Relaxed surfaces of Fe (Pmmm)

Miller indices refer to the conventional cell with roughly a = 2.9 Å, b = 4.0 Å, c = 24.2 Å. A slab's termination, or an adsorbate's site, needn't be the most stable one. Unless it was free, the lattice is the bulk crystal's, which may come from another functional.

A (001) slab (Fe23, net moment 62.3 μB), relaxed in r2SCAN with the first 13 atoms held:
23
Lattice="2.8083 0 0 0 4.0894 0 0 0 36.6452" pbc="T T F"
Fe 1.404 0 13.009
Fe 0 2.045 12.993
Fe 0 0 15.045
Fe 1.404 2.045 15.042
Fe 1.404 0 17.09
Fe 0 2.045 17.083
Fe 0 0 19.13
Fe 1.404 2.045 19.13
Fe 1.404 0 21.171
Fe 0 2.045 21.178
Fe 0 0 23.216
Fe 1.404 2.045 23.219
Fe 1.404 0 25.252
Fe 0 0 7.138
Fe 0 2.045 8.757
Fe 1.404 0 8.992
Fe 1.404 2.045 10.919
Fe 0 0 10.998
Fe 0 2.045 25.26
Fe 0 0 27.295
Fe 1.404 2.045 27.299
Fe 1.404 0 29.309
Fe 0 2.045 29.314

A (016) slab (Fe92, net moment 256.4 μB), relaxed in r2SCAN with the first 35 atoms held:
92
Lattice="2.8083 0 0 0 34.4074 0 0 0 25.8736" pbc="T T F"
Fe 0 6.158 11.222
Fe 0 0.222 11.427
Fe 0 3.072 11.444
Fe 0 8.749 11.503
Fe 0 23.059 11.53
Fe 0 25.952 11.503
Fe 0 28.846 11.477
Fe 0 31.733 11.457
Fe 0 14.425 11.562
Fe 0 17.275 11.58
Fe 0 20.172 11.55
Fe 0 11.34 11.785
Fe 1.404 4.603 12.804
Fe 1.404 1.669 12.872
Fe 1.404 7.359 12.917
Fe 1.404 27.411 12.937
Fe 1.404 30.299 12.915
Fe 1.404 33.193 12.888
Fe 1.404 13.054 12.957
Fe 1.404 18.745 13.002
Fe 1.404 21.628 12.985
Fe 1.404 24.522 12.958
Fe 1.404 15.811 13.07
Fe 0 9.074 14.089
Fe 0 0.242 14.323
Fe 0 3.139 14.294
Fe 0 5.988 14.311
Fe 0 31.762 14.343
Fe 0 11.665 14.37
Fe 0 17.342 14.429
Fe 0 20.192 14.447
Fe 0 23.088 14.417
Fe 0 25.975 14.397
Fe 0 28.869 14.37
Fe 0 14.256 14.651
Fe 1.404 1.558 7.161
Fe 1.404 33.209 7.188
Fe 0 3.092 8.5
Fe 0 5.796 8.497
Fe 0 31.668 8.528
Fe 0 0.189 8.568
Fe 0 28.876 8.628
Fe 0 11.686 8.703
Fe 0 17.277 8.731
Fe 0 20.154 8.72
Fe 0 23.051 8.701
Fe 0 25.965 8.678
Fe 0 14.388 8.783
Fe 1.404 7.513 9.716
Fe 1.404 1.662 9.988
Fe 1.404 4.54 9.964
Fe 1.404 10.146 9.983
Fe 1.404 24.502 10.049
Fe 1.404 27.399 10.027
Fe 1.404 30.277 10.018
Fe 1.404 33.145 10.005
Fe 1.404 15.844 10.119
Fe 1.404 18.712 10.098
Fe 1.404 21.607 10.073
Fe 1.404 12.901 10.218
Fe 1.404 1.691 15.75
Fe 1.404 4.554 15.714
Fe 1.404 7.518 15.67
Fe 1.404 24.544 15.848
Fe 1.404 27.435 15.824
Fe 1.404 30.325 15.798
Fe 1.404 33.212 15.776
Fe 1.404 10.284 15.869
Fe 1.404 15.88 15.909
Fe 1.404 18.754 15.894
Fe 1.404 21.66 15.86
Fe 1.404 12.908 16.159
Fe 0 6.011 17.128
Fe 0 0.26 17.229
Fe 0 3.135 17.198
Fe 0 8.814 17.234
Fe 0 20.224 17.323
Fe 0 23.111 17.317
Fe 0 26.001 17.303
Fe 0 28.891 17.278
Fe 0 31.779 17.253
Fe 0 14.629 17.38
Fe 0 17.327 17.391
Fe 1.404 1.707 18.588
Fe 1.404 4.582 18.555
Fe 1.404 7.304 18.561
Fe 1.404 30.349 18.63
Fe 1.404 33.23 18.608
Fe 1.404 18.873 18.719
Fe 1.404 21.688 18.695
Fe 1.404 24.563 18.676
Fe 1.404 27.459 18.654

A (112) slab (Fe115, net moment 315.9 μB), relaxed in r2SCAN:
115
Lattice="4.9608 0 0 -1.7814 24.5613 0 0 0 24.8983" pbc="T T F"
Fe 0.302 7.969 7.171
Fe 2.782 7.981 7.169
Fe 1.079 14.131 7.194
Fe 3.559 14.134 7.196
Fe -0.562 20.262 7.207
Fe 1.914 20.272 7.222
Fe 0.149 11.905 7.83
Fe 2.63 11.905 7.829
Fe 1.817 5.772 7.852
Fe 4.298 5.763 7.854
Fe 3.436 18.048 7.86
Fe 0.955 18.05 7.868
Fe -0.493 24.105 7.926
Fe 1.983 24.139 7.861
Fe 1.019 3.506 8.555
Fe 3.495 3.492 8.55
Fe 1.764 9.705 8.607
Fe 4.245 9.706 8.604
Fe 0.071 15.853 8.636
Fe 2.551 15.854 8.637
Fe -1.563 21.98 8.624
Fe 0.909 22.001 8.657
Fe 0.161 1.311 9.303
Fe 2.637 1.281 9.345
Fe 1.001 7.485 9.392
Fe 3.481 7.487 9.39
Fe -0.686 13.639 9.412
Fe 1.794 13.64 9.412
Fe 0.125 19.777 9.435
Fe 2.593 19.784 9.446
Fe 0.168 5.257 10.108
Fe 2.65 5.251 10.107
Fe 0.947 11.431 10.145
Fe 3.428 11.431 10.144
Fe 2.638 23.708 10.133
Fe -0.733 17.587 10.179
Fe 1.746 17.583 10.183
Fe 0.143 23.67 10.299
Fe 4.286 3.046 10.85
Fe 1.815 3.06 10.849
Fe 0.138 9.229 10.92
Fe 2.619 9.23 10.92
Fe 0.929 15.387 10.949
Fe -0.795 21.482 10.934
Fe 3.41 15.389 10.95
Fe 1.69 21.617 11.057
Fe 0.94 0.916 11.637
Fe 3.432 0.76 11.705
Fe 1.817 7.008 11.669
Fe 4.296 7.01 11.669
Fe 0.115 13.177 11.7
Fe 2.596 13.176 11.7
Fe 0.931 19.338 11.742
Fe 3.412 19.31 11.736
Fe 0.994 4.805 12.408
Fe 3.473 4.806 12.41
Fe -0.699 10.971 12.449
Fe 1.781 10.971 12.449
Fe -1.59 23.252 12.449
Fe 0.09 17.137 12.488
Fe 2.569 17.138 12.49
Fe 0.15 2.633 13.162
Fe 2.632 2.605 13.156
Fe 0.967 8.767 13.198
Fe 3.447 8.766 13.198
Fe -0.733 14.933 13.23
Fe 1.746 14.934 13.229
Fe 0.131 21.183 13.194
Fe 2.623 21.027 13.262
Fe 1.873 0.326 13.842
Fe 0.153 6.554 13.948
Fe 2.634 6.556 13.949
Fe 4.358 0.461 13.964
Fe 0.944 12.713 13.978
Fe 3.425 12.714 13.979
Fe -0.723 18.897 14.048
Fe 1.748 18.883 14.049
Fe 1.639 22.834 14.599
Fe 1.817 4.359 14.716
Fe 4.296 4.356 14.719
Fe 0.135 10.512 14.754
Fe 2.615 10.512 14.753
Fe 0.913 16.692 14.791
Fe 3.395 16.686 14.79
Fe -0.857 22.797 14.765
Fe 0.969 2.159 15.452
Fe 3.438 2.166 15.463
Fe 1.769 8.303 15.487
Fe 4.249 8.304 15.486
Fe 0.081 14.456 15.509
Fe 2.562 14.458 15.506
Fe 3.401 20.632 15.596
Fe 0.926 20.662 15.554
Fe 0.872 24.503 16.241
Fe 1.011 6.088 16.261
Fe 3.492 6.09 16.263
Fe -0.682 12.237 16.295
Fe 1.798 12.238 16.292
Fe 2.544 18.437 16.343
Fe 0.068 18.451 16.348
Fe -1.616 24.525 16.274
Fe 0.127 3.895 17.038
Fe 2.607 3.893 17.03
Fe -0.735 16.18 17.044
Fe 1.746 16.171 17.047
Fe -0.201 22.366 17.037
Fe 2.274 22.4 16.973
Fe 0.932 10.038 17.07
Fe 3.413 10.038 17.068
Fe 1.648 1.671 17.677
Fe 4.125 1.681 17.691
Fe 0.004 7.808 17.703
Fe 2.484 7.812 17.704
Fe 0.78 13.962 17.73
Fe 3.261 13.974 17.727

A (001) slab (Fe46, net moment 124.2 μB), relaxed in r2SCAN:
46
Lattice="2.8083 0 0 0 8.1789 0 0 0 38.261" pbc="T T F"
Fe 0 0 7.194
Fe 0 2.037 8.873
Fe 1.404 4.089 8.871
Fe 0 6.142 8.873
Fe 1.404 0 9.027
Fe 1.404 2.05 10.94
Fe 0 4.089 10.907
Fe 1.404 6.129 10.94
Fe 0 0 11.04
Fe 1.404 0 13.037
Fe 0 2.051 12.993
Fe 1.404 4.089 12.964
Fe 0 6.128 12.993
Fe 1.404 2.048 15.038
Fe 0 4.089 15.025
Fe 1.404 6.131 15.038
Fe 0 0 15.059
Fe 1.404 0 17.096
Fe 0 2.046 17.086
Fe 1.404 4.089 17.076
Fe 0 6.133 17.086
Fe 0 0 19.14
Fe 1.404 2.045 19.13
Fe 0 4.089 19.121
Fe 1.404 6.134 19.13
Fe 1.404 0 21.185
Fe 0 2.044 21.175
Fe 1.404 4.089 21.165
Fe 0 6.135 21.175
Fe 0 0 23.236
Fe 1.404 2.042 23.223
Fe 0 4.089 23.202
Fe 1.404 6.137 23.223
Fe 1.404 4.089 25.224
Fe 1.404 0 25.297
Fe 0 2.039 25.268
Fe 0 6.14 25.268
Fe 0 4.089 27.221
Fe 1.404 2.039 27.321
Fe 1.404 6.14 27.321
Fe 0 0 27.354
Fe 1.404 4.089 29.234
Fe 1.404 0 29.39
Fe 0 2.052 29.388
Fe 0 6.127 29.388
Fe 0 4.089 31.067

A (104) slab (Fe115, net moment 318.7 μB), relaxed in r2SCAN with the first 44 atoms held:
115
Lattice="4.0894 0 0 0 26.6084 0 0 0 26.518" pbc="T T F"
Fe 0 8.491 10.911
Fe 0 21.848 10.935
Fe 2.045 15.232 10.952
Fe 2.045 25.702 11.181
Fe 0 6.044 11.32
Fe 2.045 12.789 11.364
Fe 0 19.482 11.383
Fe 0 3.605 11.734
Fe 2.045 10.34 11.772
Fe 0 17.075 11.811
Fe 0 1.198 12.162
Fe 2.045 7.891 12.181
Fe 0 14.637 12.224
Fe 2.045 21.587 12.363
Fe 2.045 5.449 12.592
Fe 0 12.19 12.633
Fe 0 25.441 12.609
Fe 2.045 18.984 12.7
Fe 2.045 2.998 13
Fe 0 9.747 13.045
Fe 0 23.052 13.045
Fe 2.045 16.497 13.09
Fe 2.045 0.511 13.391
Fe 0 7.305 13.457
Fe 2.045 14.046 13.498
Fe 0 20.662 13.481
Fe 2.045 24.516 13.727
Fe 0 4.858 13.866
Fe 2.045 11.604 13.909
Fe 0 18.297 13.929
Fe 0 2.42 14.279
Fe 2.045 9.155 14.318
Fe 0 15.89 14.356
Fe 0 0.013 14.707
Fe 2.045 6.706 14.726
Fe 0 13.451 14.77
Fe 2.045 20.401 14.909
Fe 2.045 4.263 15.138
Fe 0 11.004 15.179
Fe 2.045 17.798 15.245
Fe 0 24.256 15.155
Fe 2.045 1.812 15.545
Fe 0 8.562 15.591
Fe 0 21.866 15.591
Fe 0 3.949 7.083
Fe 2.045 10.616 7.147
Fe 0 17.331 7.182
Fe 0 1.463 7.426
Fe 2.045 8.089 7.471
Fe 0 14.802 7.521
Fe 2.045 21.638 7.663
Fe 0 25.593 7.746
Fe 2.045 5.539 7.91
Fe 0 12.235 7.958
Fe 2.045 18.974 8.011
Fe 2.045 3.043 8.215
Fe 0 9.727 8.274
Fe 2.045 16.453 8.316
Fe 0 23.126 8.39
Fe 2.045 0.579 8.628
Fe 0 7.249 8.669
Fe 2.045 13.976 8.719
Fe 0 20.675 8.732
Fe 2.045 24.765 8.897
Fe 0 4.855 9.199
Fe 2.045 11.572 9.241
Fe 0 18.284 9.275
Fe 0 2.412 9.572
Fe 2.045 9.119 9.608
Fe 0 15.844 9.65
Fe 2.045 22.575 9.833
Fe 2.045 6.679 10.023
Fe 0 26.576 9.957
Fe 0 13.412 10.065
Fe 2.045 20.131 10.134
Fe 2.045 4.213 10.459
Fe 0 10.946 10.5
Fe 2.045 17.678 10.545
Fe 0 24.196 10.546
Fe 2.045 1.736 10.852
Fe 2.045 15.292 15.645
Fe 2.045 25.984 15.944
Fe 0 6.109 16
Fe 2.045 12.835 16.046
Fe 0 19.516 16.139
Fe 2.045 23.543 16.31
Fe 0 3.65 16.437
Fe 2.045 10.371 16.476
Fe 0 17.078 16.524
Fe 0 1.223 16.856
Fe 2.045 7.935 16.89
Fe 0 14.636 16.929
Fe 2.045 21.334 17.197
Fe 2.045 5.488 17.26
Fe 0 12.196 17.302
Fe 0 25.398 17.259
Fe 2.045 18.931 17.474
Fe 2.045 3.095 17.786
Fe 0 9.804 17.832
Fe 0 23.018 17.756
Fe 2.045 16.492 17.857
Fe 2.045 0.64 18.195
Fe 0 7.329 18.228
Fe 2.045 14.012 18.285
Fe 0 20.547 18.337
Fe 2.045 24.753 18.468
Fe 0 4.838 18.551
Fe 2.045 11.511 18.592
Fe 0 18.062 18.669
Fe 0 2.294 18.984
Fe 2.045 8.964 19.029
Fe 0 15.593 19.066
Fe 0 26.374 19.341
Fe 2.045 6.441 19.359
Fe 0 13.1 19.419

A (105) slab (Fe115, net moment 318 μB), relaxed in r2SCAN with the first 42 atoms held:
115
Lattice="4.0894 0 0 0 27.9103 0 0 0 26.088" pbc="T T F"
Fe 2.045 5.828 10.894
Fe 0 19.84 10.927
Fe 2.045 3.358 11.081
Fe 0 17.443 11.157
Fe 2.045 0.88 11.263
Fe 0 15.007 11.363
Fe 2.045 26.278 11.426
Fe 2.045 23.655 11.523
Fe 0 12.541 11.553
Fe 0 10.067 11.737
Fe 0 7.597 11.924
Fe 0 5.128 12.111
Fe 0 2.654 12.296
Fe 2.045 19.45 12.325
Fe 2.045 16.827 12.422
Fe 0 0.188 12.485
Fe 2.045 14.315 12.585
Fe 0 25.662 12.691
Fe 2.045 11.837 12.767
Fe 0 23.265 12.921
Fe 2.045 9.367 12.954
Fe 2.045 6.891 13.138
Fe 0 20.846 13.138
Fe 2.045 4.415 13.321
Fe 0 18.427 13.354
Fe 2.045 1.945 13.508
Fe 0 16.03 13.584
Fe 2.045 27.378 13.69
Fe 0 13.594 13.79
Fe 2.045 24.866 13.853
Fe 0 11.128 13.98
Fe 2.045 22.243 13.95
Fe 0 8.654 14.164
Fe 0 6.185 14.351
Fe 0 3.715 14.538
Fe 0 1.241 14.723
Fe 2.045 15.414 14.849
Fe 2.045 18.037 14.752
Fe 0 26.685 14.912
Fe 2.045 12.902 15.012
Fe 0 24.249 15.118
Fe 2.045 10.424 15.194
Fe 0 10.82 7.147
Fe 0 8.302 7.274
Fe 0 5.805 7.453
Fe 0 3.322 7.641
Fe 2.045 20.006 7.697
Fe 0 0.845 7.824
Fe 2.045 17.42 7.778
Fe 2.045 14.878 7.909
Fe 0 26.282 8.001
Fe 2.045 12.317 8.117
Fe 0 23.812 8.07
Fe 2.045 9.802 8.191
Fe 2.045 7.292 8.395
Fe 0 21.36 8.53
Fe 2.045 4.812 8.579
Fe 0 18.888 8.663
Fe 2.045 2.337 8.767
Fe 0 16.408 8.875
Fe 2.045 27.779 8.949
Fe 0 13.954 9.029
Fe 2.045 25.33 9.11
Fe 2.045 22.919 9.158
Fe 0 11.532 9.335
Fe 0 9.074 9.485
Fe 0 6.604 9.67
Fe 0 4.125 9.859
Fe 2.045 20.684 9.944
Fe 0 1.652 10.041
Fe 2.045 18.207 9.99
Fe 2.045 15.742 10.136
Fe 0 27.087 10.223
Fe 2.045 13.278 10.325
Fe 0 24.619 10.378
Fe 2.045 10.794 10.526
Fe 2.045 8.319 10.699
Fe 0 22.21 10.769
Fe 0 21.906 15.305
Fe 2.045 7.936 15.391
Fe 0 19.509 15.487
Fe 2.045 5.461 15.564
Fe 2.045 2.974 15.768
Fe 0 17.083 15.892
Fe 2.045 0.511 15.956
Fe 0 14.609 16.053
Fe 2.045 25.946 16.126
Fe 0 12.129 16.231
Fe 2.045 21.019 16.296
Fe 2.045 23.489 16.283
Fe 0 9.651 16.419
Fe 0 7.181 16.603
Fe 0 4.722 16.757
Fe 0 2.298 17.056
Fe 2.045 18.789 17.109
Fe 2.045 16.371 17.164
Fe 0 27.751 17.208
Fe 2.045 13.917 17.327
Fe 0 25.281 17.409
Fe 2.045 11.442 17.509
Fe 0 22.801 17.599
Fe 2.045 8.962 17.695
Fe 0 20.333 17.726
Fe 2.045 6.455 17.9
Fe 2.045 3.949 17.978
Fe 2.045 1.396 18.178
Fe 0 17.885 18.196
Fe 0 15.411 18.273
Fe 2.045 26.775 18.326
Fe 0 12.931 18.447
Fe 2.045 24.253 18.509
Fe 0 10.449 18.637
Fe 2.045 21.664 18.555
Fe 0 7.955 18.816
Fe 0 5.442 18.947

A (113) slab (Fe115, net moment 316 μB), relaxed in r2SCAN with the first 47 atoms held:
115
Lattice="4.9608 0 0 -0.1916 25.1009 0 0 0 26.8834" pbc="T T F"
Fe 0.096 20.666 11.049
Fe 1.082 1.122 11.445
Fe 3.563 1.222 11.473
Fe 0.192 9.668 11.496
Fe 2.672 9.668 11.496
Fe 1.781 18.115 11.519
Fe 4.262 18.214 11.548
Fe 0.096 23.771 11.943
Fe 1.877 7.38 12.042
Fe 4.358 7.387 12.044
Fe 2.576 24.123 12.045
Fe 0.986 15.871 12.078
Fe 3.467 15.886 12.082
Fe 1.082 5.099 12.59
Fe 3.563 5.101 12.591
Fe 0.192 13.594 12.627
Fe 2.672 13.597 12.628
Fe 1.781 21.898 12.609
Fe 0.287 2.809 13.135
Fe 2.768 2.825 13.14
Fe 1.877 11.316 13.175
Fe 4.358 11.308 13.173
Fe 0.986 19.673 13.173
Fe 3.467 20.025 13.274
Fe 4.453 0.481 13.669
Fe 1.973 0.581 13.698
Fe 1.082 9.028 13.721
Fe 3.563 9.028 13.721
Fe 0.192 17.474 13.744
Fe 2.672 17.574 13.773
Fe 3.467 23.131 14.168
Fe 0.287 6.74 14.267
Fe 2.768 6.747 14.269
Fe 1.877 15.246 14.307
Fe 4.358 15.23 14.302
Fe 0.986 23.483 14.269
Fe 1.973 4.461 14.815
Fe 4.453 4.458 14.814
Fe 0.192 21.258 14.833
Fe 1.082 12.956 14.852
Fe 3.563 12.954 14.851
Fe 1.178 2.184 15.364
Fe 3.659 2.169 15.36
Fe 0.287 10.675 15.4
Fe 2.768 10.668 15.398
Fe 4.358 19.033 15.397
Fe 1.877 19.385 15.499
Fe 2.758 19.302 7.088
Fe 0.274 19.363 7.127
Fe 1.793 17.13 7.66
Fe 4.276 17.15 7.659
Fe 0.947 14.892 8.199
Fe 3.427 14.892 8.193
Fe 1.827 20.973 8.588
Fe 4.303 21.039 8.669
Fe 0.143 12.627 8.752
Fe 2.624 12.622 8.751
Fe 0.437 1.93 9.294
Fe 2.913 1.991 9.293
Fe 1.826 10.335 9.288
Fe 4.304 10.337 9.289
Fe 0.967 18.792 9.322
Fe 3.468 18.782 9.297
Fe 1.816 24.834 9.68
Fe 4.28 24.763 9.729
Fe 3.497 8.049 9.853
Fe 1.015 8.054 9.853
Fe 0.131 16.521 9.865
Fe 2.618 16.518 9.857
Fe 0.973 22.63 10.095
Fe 2.709 5.737 10.347
Fe 0.227 5.751 10.35
Fe 3.389 22.573 10.349
Fe 1.803 14.241 10.402
Fe 4.282 14.24 10.404
Fe 1.859 3.477 10.923
Fe 4.347 3.49 10.905
Fe 1.003 11.953 10.946
Fe 3.483 11.956 10.948
Fe 2.559 20.371 10.902
Fe 0.208 25.03 15.933
Fe 2.697 24.978 15.877
Fe 1.956 8.381 15.951
Fe 4.436 8.38 15.951
Fe 3.576 16.832 16.022
Fe 1.111 16.883 15.985
Fe 1.973 22.668 16.355
Fe 1.156 6.096 16.496
Fe 3.635 6.09 16.495
Fe 0.243 14.607 16.543
Fe 2.721 14.59 16.55
Fe 4.466 22.808 16.619
Fe 0.36 3.816 17.042
Fe 2.838 3.807 17.041
Fe 1.946 12.279 17.046
Fe 4.423 12.293 17.045
Fe 3.509 20.592 16.999
Fe 0.957 20.672 17.367
Fe 2.019 1.518 17.572
Fe 4.503 1.553 17.572
Fe 1.127 9.992 17.602
Fe 3.606 10 17.602
Fe 0.016 18.354 17.628
Fe 2.485 18.435 17.611
Fe 3.529 24.459 18.148
Fe 0.332 7.702 18.152
Fe 2.814 7.697 18.152
Fe 1.074 24.275 18.174
Fe 2.765 22.248 18.576
Fe 2.002 5.413 18.695
Fe 4.481 5.423 18.7
Fe 1.196 3.122 19.246
Fe 3.668 3.125 19.245
Fe 0.247 0.867 19.726
Fe 2.717 0.881 19.757

A (101) slab (Fe92, net moment 257.7 μB), relaxed in r2SCAN with the first 38 atoms held:
92
Lattice="4.0894 0 0 0 24.2839 0 0 0 26.008" pbc="T T F"
Fe 0 11.655 10.799
Fe 0 1.482 11.028
Fe 2.045 13.689 11.036
Fe 2.045 3.321 11.242
Fe 0 15.713 11.271
Fe 0 5.412 11.486
Fe 2.045 17.751 11.509
Fe 2.045 7.431 11.721
Fe 0 19.723 11.738
Fe 0 9.466 11.958
Fe 2.045 22.029 12.007
Fe 2.045 11.492 12.194
Fe 0 23.634 12.194
Fe 2.045 0.955 12.38
Fe 0 13.519 12.429
Fe 0 3.261 12.649
Fe 2.045 15.553 12.666
Fe 2.045 5.234 12.878
Fe 0 17.573 12.901
Fe 0 7.272 13.116
Fe 2.045 19.664 13.145
Fe 2.045 9.296 13.351
Fe 0 21.503 13.359
Fe 0 11.33 13.588
Fe 0 1.157 13.817
Fe 2.045 13.364 13.825
Fe 2.045 2.996 14.032
Fe 0 15.388 14.061
Fe 0 5.087 14.275
Fe 2.045 17.427 14.298
Fe 2.045 7.107 14.51
Fe 0 19.399 14.528
Fe 0 9.141 14.747
Fe 2.045 21.705 14.796
Fe 2.045 11.168 14.983
Fe 0 23.31 14.983
Fe 2.045 0.631 15.17
Fe 0 13.194 15.219
Fe 0 4.262 6.981
Fe 2.045 6.028 7.315
Fe 0 7.983 7.555
Fe 2.045 9.97 7.796
Fe 0 11.993 8.036
Fe 0 2.034 8.071
Fe 2.045 3.778 8.332
Fe 2.045 14.016 8.284
Fe 0 16.038 8.526
Fe 0 5.828 8.673
Fe 2.045 18.078 8.787
Fe 2.045 7.809 8.906
Fe 0 19.926 8.906
Fe 0 9.819 9.123
Fe 0 24.102 9.165
Fe 2.045 11.834 9.356
Fe 2.045 1.604 9.488
Fe 0 13.856 9.597
Fe 0 3.622 9.81
Fe 2.045 15.888 9.842
Fe 2.045 5.592 10.089
Fe 0 17.912 10.087
Fe 0 7.632 10.336
Fe 2.045 20.1 10.298
Fe 2.045 23.705 10.431
Fe 0 21.898 10.475
Fe 2.045 9.642 10.559
Fe 0 2.877 15.487
Fe 2.045 15.209 15.458
Fe 2.045 4.881 15.714
Fe 0 17.216 15.684
Fe 0 6.929 15.949
Fe 2.045 19.274 15.927
Fe 2.045 8.964 16.184
Fe 0 21.233 16.247
Fe 0 10.996 16.423
Fe 0 0.717 16.714
Fe 2.045 13.019 16.662
Fe 2.045 23.208 16.75
Fe 2.045 2.605 16.76
Fe 0 15.03 16.892
Fe 0 4.713 17.026
Fe 2.045 17.042 17.111
Fe 2.045 6.761 17.247
Fe 0 19.013 17.347
Fe 0 8.809 17.492
Fe 2.045 10.839 17.736
Fe 2.045 21.017 17.731
Fe 0 12.86 17.983
Fe 0 22.84 18.079
Fe 2.045 14.888 18.223
Fe 0 16.854 18.472
Fe 2.045 18.794 18.726
Fe 0 20.556 19.063

A (102) slab (Fe92, net moment 257.7 μB), relaxed in r2SCAN with the first 35 atoms held:
92
Lattice="4.0894 0 0 0 24.7663 0 0 0 25.1141" pbc="T T F"
Fe 0 4.829 10.711
Fe 0 11.109 10.732
Fe 0 23.493 10.732
Fe 0 17.39 10.752
Fe 2.045 0.3 11.098
Fe 2.045 6.809 11.172
Fe 2.045 13.104 11.196
Fe 2.045 19.44 11.23
Fe 0 2.561 11.625
Fe 0 8.804 11.637
Fe 0 21.244 11.65
Fe 0 15.089 11.658
Fe 2.045 4.495 12.075
Fe 2.045 10.791 12.099
Fe 2.045 17.087 12.124
Fe 0 0.338 12.549
Fe 0 6.493 12.54
Fe 0 12.778 12.562
Fe 0 19.021 12.574
Fe 2.045 2.142 12.969
Fe 2.045 8.478 13.002
Fe 2.045 14.773 13.026
Fe 2.045 21.282 13.1
Fe 0 4.192 13.446
Fe 0 10.473 13.467
Fe 0 16.753 13.488
Fe 0 22.856 13.467
Fe 2.045 24.429 13.833
Fe 2.045 6.172 13.907
Fe 2.045 12.467 13.931
Fe 2.045 18.804 13.965
Fe 0 1.924 14.36
Fe 0 8.167 14.372
Fe 0 14.452 14.393
Fe 0 20.607 14.385
Fe 0 1.909 7
Fe 0 7.945 7.1
Fe 2.045 3.632 7.496
Fe 2.045 9.813 7.58
Fe 2.045 16.194 7.603
Fe 0 24.261 7.776
Fe 0 5.543 7.92
Fe 0 11.801 8.007
Fe 0 18.055 8.048
Fe 2.045 1.267 8.273
Fe 2.045 7.432 8.347
Fe 2.045 13.764 8.421
Fe 2.045 20.074 8.499
Fe 0 15.699 8.848
Fe 0 21.939 8.838
Fe 0 3.26 8.859
Fe 0 9.473 8.868
Fe 2.045 23.712 9.043
Fe 2.045 5.158 9.334
Fe 2.045 11.465 9.329
Fe 2.045 17.744 9.36
Fe 0 0.924 9.718
Fe 0 7.147 9.775
Fe 0 13.419 9.805
Fe 0 19.689 9.796
Fe 2.045 2.824 10.244
Fe 2.045 9.123 10.256
Fe 2.045 15.415 10.26
Fe 2.045 21.717 10.347
Fe 2.045 3.846 14.826
Fe 2.045 10.153 14.846
Fe 2.045 16.425 14.861
Fe 2.045 22.582 15.214
Fe 0 5.864 15.295
Fe 0 12.127 15.329
Fe 0 18.334 15.361
Fe 0 24.369 15.364
Fe 2.045 1.384 15.715
Fe 2.045 7.813 15.772
Fe 2.045 14.109 15.771
Fe 2.045 20.297 15.908
Fe 0 3.59 16.224
Fe 0 9.803 16.234
Fe 0 16.004 16.25
Fe 0 22.027 16.431
Fe 2.045 5.519 16.667
Fe 2.045 11.841 16.762
Fe 2.045 17.997 16.818
Fe 0 1.403 17.108
Fe 0 7.479 17.093
Fe 0 13.724 17.184
Fe 0 19.698 17.272
Fe 2.045 3.081 17.457
Fe 2.045 9.465 17.525
Fe 2.045 15.626 17.61
Fe 0 11.321 18.009
Fe 0 17.347 18.112
